Relaxed structures from a DFT study of interstitial Ni at the P core of the 30° Shockley partial in GaP (F-43m)

They can include metastable forms and reference structures, such as a clean host or a free molecule. Learned potentials proposed many of the starting structures, and made any amorphous part.

The defect in the perfect supercell (Ga288NiP288, charge +2, net moment 1.1 μB), relaxed in r2SCAN:
577
Lattice="20.0321 -18.8864 0 20.0321 18.8864 0 0 0 15.4207" pbc="T T T"
P 20.029 -16.529 0.002
Ga 22.258 -15.741 0.001
P 15.58 -13.376 0.003
P 22.256 -13.38 0.002
Ga 17.807 -12.59 0.002
Ga 24.482 -12.593 0.002
P 11.129 -10.228 0.002
P 17.806 -10.23 0.002
P 24.482 -10.231 0.002
Ga 13.355 -9.443 0.002
Ga 20.032 -9.444 0.002
Ga 26.706 -9.445 0.003
P 13.354 -7.082 0.001
P 20.03 -7.083 0.002
P 26.701 -7.083 0.004
Ga 8.904 -6.295 0.001
Ga 15.58 -6.296 0.002
Ga 22.254 -6.295 0.003
Ga 28.919 -6.287 0.019
P 8.903 -3.934 0
P 15.579 -3.935 0.001
P 22.255 -3.935 0.003
P 28.912 -3.93 0.014
P 35.615 -3.885 0.03
Ga 4.457 -3.146 0
Ga 11.129 -3.148 0.001
Ga 17.805 -3.149 0.002
Ga 24.478 -3.146 0.004
Ga 31.119 -3.118 0.036
P 4.452 -0.785 0
P 11.128 -0.786 0
P 17.805 -0.788 0.001
P 24.48 -0.786 0.004
P 31.149 -0.766 0.015
P 37.828 -0.796 0.002
Ga 0.003 -0.003 0.001
Ga 6.679 0.001 0
Ga 13.354 -0.002 0.001
Ga 20.03 -0.001 0.002
Ga 26.702 0.004 0.007
Ga 33.373 0.012 0.02
P 6.678 2.363 0.001
P 13.354 2.361 0
P 20.031 2.36 0.001
P 26.707 2.363 0.004
P 33.384 2.369 0.005
Ga 8.904 3.148 0
Ga 15.58 3.142 0
Ga 22.256 3.147 0.002
Ga 28.931 3.151 0.005
Ga 35.613 3.151 0.004
P 8.904 5.513 0.001
P 15.582 5.507 -0.001
P 22.258 5.508 0
P 28.934 5.511 0.003
Ga 11.131 6.293 0
Ga 17.809 6.288 0
Ga 24.484 6.296 0.002
Ga 31.159 6.298 0.003
P 11.133 8.668 0
P 17.812 8.653 -0.001
P 24.485 8.657 0
Ga 20.041 9.437 -0.001
Ga 26.71 9.444 0.001
P 13.31 11.785 0.031
P 20.038 11.8 0
P 26.71 11.805 0
Ga 22.267 12.591 0
P 22.26 14.952 0
Ga 18.92 -15.737 1.93
P 18.919 -13.377 1.929
P 25.595 -13.378 1.929
Ga 14.467 -12.589 1.931
Ga 21.145 -12.591 1.929
P 14.468 -10.229 1.929
P 21.144 -10.23 1.929
P 27.821 -10.231 1.929
Ga 10.016 -9.442 1.929
Ga 16.694 -9.443 1.93
Ga 23.369 -9.444 1.93
P 10.016 -7.081 1.929
P 16.693 -7.082 1.929
P 23.366 -7.083 1.93
P 30.024 -7.083 1.943
Ga 12.242 -6.295 1.929
Ga 18.918 -6.296 1.93
Ga 25.588 -6.294 1.934
P 5.565 -3.934 1.928
P 12.241 -3.934 1.928
P 18.918 -3.935 1.929
P 25.586 -3.934 1.935
P 32.264 -3.928 1.943
Ga 7.792 -3.147 1.928
Ga 14.467 -3.149 1.929
Ga 21.142 -3.148 1.931
Ga 27.805 -3.14 1.945
P 1.112 -0.786 1.929
P 7.789 -0.786 1.928
P 14.466 -0.787 1.928
P 21.143 -0.787 1.93
P 27.814 -0.781 1.936
P 34.492 -0.764 1.944
Ga 3.341 0.002 1.928
Ga 10.015 -0.001 1.928
Ga 16.692 -0.003 1.929
Ga 23.367 0.001 1.932
Ga 30.034 0.014 1.946
Ga 36.726 0.004 1.936
P 3.338 2.361 1.929
P 10.015 2.362 1.928
P 16.693 2.36 1.927
P 23.369 2.361 1.93
P 30.044 2.37 1.935
P 36.726 2.363 1.93
Ga 5.564 3.147 1.929
Ga 12.24 3.144 1.927
Ga 18.919 3.144 1.928
Ga 25.594 3.15 1.932
Ga 32.269 3.155 1.935
P 12.241 5.51 1.928
P 18.92 5.507 1.928
P 25.596 5.51 1.93
P 32.273 5.514 1.931
Ga 7.788 6.293 1.929
Ga 14.468 6.284 1.928
Ga 21.147 6.292 1.928
Ga 27.821 6.297 1.931
P 14.474 8.654 1.934
P 21.148 8.654 1.928
P 27.822 8.658 1.929
Ga 10.011 9.441 1.935
Ga 16.701 9.432 1.926
Ga 23.374 9.442 1.928
P 16.696 11.805 1.945
P 23.373 11.804 1.928
Ga 18.934 12.587 1.928
Ga 25.6 12.591 1.928
P 18.926 14.947 1.937
Ga 21.157 15.741 1.93
Ga 32.238 -6.298 1.97
Ga 34.49 -3.114 1.97
P 20.032 -16.524 3.857
Ga 22.259 -15.738 3.857
P 15.581 -13.376 3.857
P 22.257 -13.377 3.857
Ga 17.807 -12.59 3.857
Ga 24.482 -12.592 3.857
P 11.129 -10.227 3.857
P 17.806 -10.229 3.857
P 24.482 -10.231 3.857
Ga 13.355 -9.442 3.857
Ga 20.031 -9.444 3.857
Ga 26.706 -9.444 3.858
P 13.354 -7.081 3.856
P 20.03 -7.083 3.857
P 26.698 -7.083 3.862
Ga 8.904 -6.295 3.856
Ga 15.58 -6.296 3.857
Ga 22.253 -6.295 3.858
Ga 28.916 -6.291 3.872
P 8.903 -3.934 3.855
P 15.58 -3.934 3.856
P 22.253 -3.935 3.859
P 28.926 -3.931 3.866
P 35.613 -3.929 3.869
Ga 4.456 -3.146 3.855
Ga 11.129 -3.148 3.856
Ga 17.805 -3.149 3.857
Ga 24.475 -3.146 3.862
Ga 31.146 -3.138 3.876
P 4.451 -0.786 3.855
P 11.127 -0.786 3.855
P 17.805 -0.788 3.856
P 24.479 -0.786 3.86
P 31.154 -0.779 3.867
P 37.839 -0.784 3.859
Ga 0.003 0.003 3.858
Ga 6.677 0 3.856
Ga 13.353 -0.002 3.856
Ga 20.03 -0.001 3.857
Ga 26.701 0.005 3.864
Ga 33.376 0.016 3.872
P 6.676 2.361 3.856
P 13.353 2.361 3.855
P 20.031 2.36 3.856
P 26.706 2.364 3.86
P 33.384 2.372 3.862
Ga 8.902 3.146 3.856
Ga 15.579 3.143 3.855
Ga 22.257 3.147 3.857
Ga 28.93 3.154 3.863
Ga 35.612 3.151 3.859
P 8.901 5.508 3.856
P 15.581 5.506 3.855
P 22.258 5.508 3.856
P 28.934 5.513 3.859
Ga 11.126 6.291 3.857
Ga 17.807 6.291 3.854
Ga 24.484 6.296 3.857
Ga 31.159 6.299 3.859
P 11.126 8.655 3.858
P 17.809 8.656 3.855
P 24.485 8.657 3.856
Ga 13.348 9.439 3.859
Ga 20.037 9.44 3.855
Ga 26.711 9.443 3.857
P 13.35 11.802 3.869
P 20.035 11.801 3.857
P 26.71 11.805 3.856
Ga 15.569 12.599 3.867
Ga 22.263 12.591 3.855
P 22.261 14.951 3.857
Ga 17.808 15.745 3.86
Ga 18.92 -15.736 5.785
P 18.919 -13.377 5.785
P 25.595 -13.378 5.784
Ga 14.467 -12.589 5.785
Ga 21.145 -12.591 5.785
P 14.468 -10.228 5.785
P 21.144 -10.23 5.785
P 27.819 -10.231 5.784
Ga 10.016 -9.441 5.785
Ga 16.694 -9.443 5.785
Ga 23.368 -9.444 5.785
Ga 30.042 -9.445 5.785
P 10.016 -7.081 5.784
P 16.692 -7.082 5.784
P 23.365 -7.083 5.786
P 30.041 -7.082 5.788
Ga 12.242 -6.295 5.784
Ga 18.917 -6.296 5.785
Ga 25.586 -6.294 5.788
Ga 32.263 -6.293 5.791
P 5.566 -3.934 5.782
P 12.241 -3.934 5.783
P 18.917 -3.935 5.785
P 25.591 -3.934 5.789
P 32.271 -3.932 5.791
Ga 7.792 -3.147 5.783
Ga 14.467 -3.149 5.784
Ga 21.141 -3.148 5.787
Ga 27.812 -3.143 5.792
Ga 34.494 -3.139 5.791
P 1.114 -0.785 5.784
P 7.789 -0.786 5.783
P 14.466 -0.787 5.783
P 21.142 -0.787 5.785
P 27.817 -0.783 5.79
P 34.498 -0.781 5.789
Ga 3.34 0.002 5.784
Ga 10.015 -0.001 5.783
Ga 16.692 -0.003 5.783
Ga 23.366 0.001 5.787
Ga 30.039 0.007 5.793
Ga 36.724 0.006 5.786
P 3.338 2.362 5.784
P 10.014 2.36 5.783
P 16.693 2.359 5.782
P 23.369 2.361 5.785
P 30.045 2.366 5.789
P 36.725 2.364 5.785
Ga 5.564 3.147 5.784
Ga 12.24 3.144 5.783
Ga 18.918 3.146 5.783
Ga 25.593 3.15 5.787
Ga 32.269 3.157 5.789
P 12.24 5.507 5.782
P 18.919 5.508 5.782
P 25.596 5.51 5.785
P 32.273 5.515 5.787
Ga 7.787 6.294 5.784
Ga 14.466 6.29 5.781
Ga 21.146 6.293 5.783
Ga 27.821 6.298 5.787
P 14.468 8.653 5.779
P 21.147 8.655 5.782
P 27.823 8.658 5.785
Ga 16.693 9.441 5.781
Ga 23.373 9.443 5.783
P 16.693 11.804 5.782
P 23.371 11.804 5.782
Ga 18.921 12.592 5.781
Ga 25.598 12.591 5.783
P 18.923 14.952 5.78
Ga 21.15 15.741 5.782
P 20.032 -16.524 7.712
Ga 22.259 -15.737 7.711
P 15.581 -13.375 7.713
P 22.257 -13.377 7.712
Ga 17.807 -12.589 7.712
Ga 24.482 -12.591 7.711
P 11.128 -10.227 7.713
P 17.806 -10.229 7.712
P 24.481 -10.23 7.712
Ga 13.355 -9.442 7.713
Ga 20.032 -9.443 7.712
Ga 26.705 -9.444 7.711
P 13.354 -7.082 7.712
P 20.029 -7.082 7.713
P 26.703 -7.083 7.713
Ga 8.904 -6.295 7.711
Ga 15.58 -6.296 7.712
Ga 22.252 -6.295 7.713
Ga 28.924 -6.294 7.712
P 8.903 -3.934 7.71
P 15.579 -3.935 7.712
P 22.255 -3.934 7.714
P 28.931 -3.933 7.717
P 35.617 -3.934 7.705
Ga 4.456 -3.146 7.709
Ga 11.129 -3.148 7.711
Ga 17.804 -3.149 7.712
Ga 24.479 -3.146 7.715
Ga 31.152 -3.142 7.712
P 4.452 -0.786 7.71
P 11.127 -0.787 7.711
P 17.804 -0.788 7.711
P 24.48 -0.786 7.715
P 31.159 -0.784 7.718
P 37.84 -0.784 7.71
Ga 0.002 0.003 7.711
Ga 6.678 0 7.711
Ga 13.353 -0.002 7.711
Ga 20.029 -0.001 7.712
Ga 26.703 0.004 7.716
Ga 33.382 0.009 7.713
P 6.676 2.361 7.711
P 13.353 2.36 7.71
P 20.031 2.36 7.71
P 26.707 2.363 7.715
P 33.385 2.367 7.714
Ga 8.902 3.146 7.71
Ga 15.579 3.142 7.709
Ga 22.256 3.147 7.712
Ga 28.931 3.15 7.717
Ga 35.612 3.152 7.712
P 8.901 5.508 7.71
P 15.581 5.504 7.706
P 22.258 5.508 7.71
P 28.935 5.511 7.715
Ga 11.126 6.291 7.71
Ga 17.806 6.292 7.708
Ga 24.483 6.296 7.712
Ga 31.159 6.3 7.714
P 11.127 8.654 7.709
P 17.807 8.656 7.706
P 24.485 8.657 7.71
Ga 13.352 9.437 7.704
Ga 20.034 9.441 7.708
Ga 26.711 9.444 7.712
P 13.356 11.799 7.705
P 20.033 11.803 7.707
P 26.71 11.805 7.71
Ga 15.579 12.591 7.709
Ga 22.26 12.591 7.709
P 22.262 14.952 7.707
Ga 17.811 15.743 7.705
Ga 18.921 -15.736 9.639
P 18.92 -13.376 9.64
P 25.595 -13.378 9.639
Ga 14.467 -12.589 9.64
Ga 21.145 -12.59 9.639
P 14.468 -10.229 9.64
P 21.144 -10.23 9.64
P 27.819 -10.232 9.638
Ga 10.016 -9.442 9.64
Ga 16.694 -9.443 9.64
Ga 23.369 -9.444 9.639
P 10.015 -7.081 9.639
P 16.692 -7.082 9.64
P 23.366 -7.083 9.64
P 30.041 -7.085 9.637
Ga 12.242 -6.296 9.64
Ga 18.917 -6.296 9.64
Ga 25.587 -6.295 9.638
Ga 32.263 -6.303 9.619
P 5.566 -3.934 9.637
P 12.241 -3.934 9.639
P 18.917 -3.935 9.64
P 25.594 -3.934 9.644
P 32.284 -3.942 9.631
Ga 7.792 -3.147 9.638
Ga 14.466 -3.149 9.639
Ga 21.141 -3.148 9.641
Ga 27.816 -3.143 9.641
Ga 34.503 -3.136 9.619
P 1.114 -0.785 9.637
P 7.789 -0.786 9.638
P 14.466 -0.787 9.639
P 21.142 -0.787 9.64
P 27.818 -0.784 9.644
P 34.5 -0.78 9.638
Ga 3.341 0.002 9.638
Ga 10.015 -0.002 9.638
Ga 16.692 -0.003 9.639
Ga 23.366 0.001 9.642
Ga 30.041 0.001 9.643
Ga 36.728 0.007 9.636
P 3.339 2.362 9.638
P 10.014 2.36 9.638
P 16.692 2.358 9.637
P 23.369 2.361 9.64
P 30.047 2.362 9.645
P 36.726 2.364 9.639
Ga 5.564 3.147 9.638
Ga 12.24 3.143 9.637
Ga 18.918 3.144 9.637
Ga 25.593 3.15 9.642
Ga 32.27 3.155 9.639
P 12.24 5.506 9.636
P 18.92 5.505 9.634
P 25.595 5.51 9.64
P 32.273 5.513 9.641
Ga 7.788 6.293 9.637
Ga 14.468 6.284 9.632
Ga 21.146 6.292 9.637
Ga 27.821 6.298 9.641
P 14.472 8.646 9.625
P 21.148 8.654 9.633
P 27.822 8.658 9.639
Ga 10.01 9.438 9.634
Ga 16.695 9.44 9.633
Ga 23.374 9.442 9.637
P 16.693 11.804 9.637
P 23.374 11.804 9.634
Ga 18.922 12.59 9.633
Ga 25.6 12.592 9.637
P 18.931 14.951 9.626
Ga 21.156 15.742 9.633
P 35.635 -3.932 11.534
Ga 31.154 -3.146 11.53
Ga 13.353 9.42 11.543
P 13.359 11.783 11.534
Ga 17.828 15.747 11.545
P 20.033 -16.523 11.566
Ga 22.26 -15.737 11.566
P 15.581 -13.376 11.568
P 22.258 -13.377 11.567
Ga 17.807 -12.59 11.567
Ga 24.483 -12.591 11.566
P 11.129 -10.228 11.568
P 17.806 -10.23 11.568
P 24.482 -10.23 11.567
Ga 13.355 -9.443 11.568
Ga 20.032 -9.443 11.568
Ga 26.706 -9.445 11.565
P 13.354 -7.082 11.567
P 20.03 -7.083 11.568
P 26.699 -7.083 11.566
Ga 8.903 -6.295 11.567
Ga 15.579 -6.296 11.568
Ga 22.254 -6.295 11.568
Ga 28.917 -6.294 11.552
P 8.903 -3.934 11.566
P 15.579 -3.935 11.567
P 22.255 -3.935 11.568
P 28.932 -3.935 11.575
Ga 4.457 -3.146 11.565
Ga 11.129 -3.148 11.567
Ga 17.804 -3.149 11.568
Ga 24.478 -3.146 11.569
P 4.451 -0.786 11.566
P 11.127 -0.787 11.566
P 17.804 -0.788 11.567
P 24.48 -0.786 11.569
P 31.161 -0.787 11.577
P 37.841 -0.783 11.564
Ga 0.005 0.005 11.564
Ga 6.678 0 11.566
Ga 13.353 -0.002 11.566
Ga 20.029 -0.001 11.568
Ga 26.703 0.004 11.57
Ga 33.379 0.015 11.554
P 6.676 2.361 11.566
P 13.353 2.36 11.565
P 20.031 2.36 11.566
P 26.707 2.363 11.569
P 33.384 2.37 11.567
Ga 8.902 3.145 11.565
Ga 15.58 3.14 11.564
Ga 22.256 3.147 11.567
Ga 28.931 3.151 11.569
Ga 35.613 3.151 11.566
P 8.901 5.507 11.565
P 15.583 5.504 11.56
P 22.258 5.508 11.565
P 28.934 5.511 11.568
Ga 11.126 6.288 11.563
Ga 17.81 6.286 11.562
Ga 24.483 6.296 11.567
Ga 31.159 6.298 11.568
P 17.815 8.649 11.554
P 11.125 8.653 11.562
P 24.484 8.657 11.565
Ga 20.041 9.437 11.56
Ga 26.71 9.444 11.567
P 20.042 11.799 11.554
P 26.71 11.805 11.566
Ga 15.579 12.592 11.563
Ga 22.268 12.59 11.562
P 22.263 14.951 11.561
Ga 32.231 -6.399 13.432
Ga 34.582 -3.073 13.431
Ga 18.922 -15.736 13.494
P 18.919 -13.377 13.495
P 25.595 -13.378 13.494
Ga 14.467 -12.59 13.496
Ga 21.145 -12.591 13.495
P 14.467 -10.229 13.495
P 21.145 -10.23 13.495
P 27.818 -10.231 13.495
Ga 10.016 -9.442 13.495
Ga 16.693 -9.443 13.495
Ga 23.369 -9.444 13.495
P 10.016 -7.081 13.494
P 16.692 -7.082 13.495
P 23.368 -7.082 13.496
P 30.007 -7.083 13.495
Ga 12.242 -6.296 13.495
Ga 18.917 -6.296 13.495
Ga 25.59 -6.294 13.496
P 5.565 -3.934 13.493
P 12.241 -3.934 13.494
P 18.918 -3.935 13.495
P 25.592 -3.934 13.496
P 32.243 -3.91 13.525
Ga 7.792 -3.147 13.494
Ga 14.467 -3.149 13.495
Ga 21.142 -3.148 13.496
Ga 27.812 -3.141 13.499
P 1.112 -0.787 13.493
P 7.789 -0.786 13.493
P 14.466 -0.787 13.494
P 21.143 -0.787 13.495
P 27.816 -0.783 13.499
P 34.488 -0.747 13.497
Ga 3.342 0.002 13.494
Ga 10.016 -0.001 13.494
Ga 16.692 -0.003 13.494
Ga 23.367 0.001 13.496
Ga 30.037 0.006 13.5
Ga 36.734 0.008 13.491
P 3.338 2.361 13.494
P 10.015 2.362 13.493
P 16.693 2.359 13.493
P 23.369 2.361 13.495
P 30.045 2.365 13.497
P 36.726 2.365 13.496
Ga 5.565 3.147 13.494
Ga 12.241 3.144 13.493
Ga 18.919 3.144 13.494
Ga 25.593 3.15 13.496
Ga 32.27 3.153 13.496
P 12.241 5.509 13.492
P 18.92 5.507 13.492
P 25.596 5.51 13.495
P 32.273 5.512 13.496
Ga 7.788 6.292 13.493
Ga 14.47 6.279 13.488
Ga 21.147 6.292 13.493
Ga 27.821 6.297 13.496
P 14.482 8.649 13.469
P 21.148 8.654 13.491
P 27.822 8.658 13.494
Ga 10.011 9.432 13.49
Ga 16.713 9.421 13.483
Ga 23.374 9.442 13.493
P 16.718 11.788 13.47
P 23.373 11.804 13.492
Ga 18.947 12.58 13.484
Ga 25.6 12.592 13.493
P 18.931 14.941 13.472
Ga 21.161 15.741 13.489
Ni 33.742 -4.973 14.773
Ga 13.383 9.38 15.404
Ga 15.658 12.534 15.409
Ga 17.873 15.73 15.409
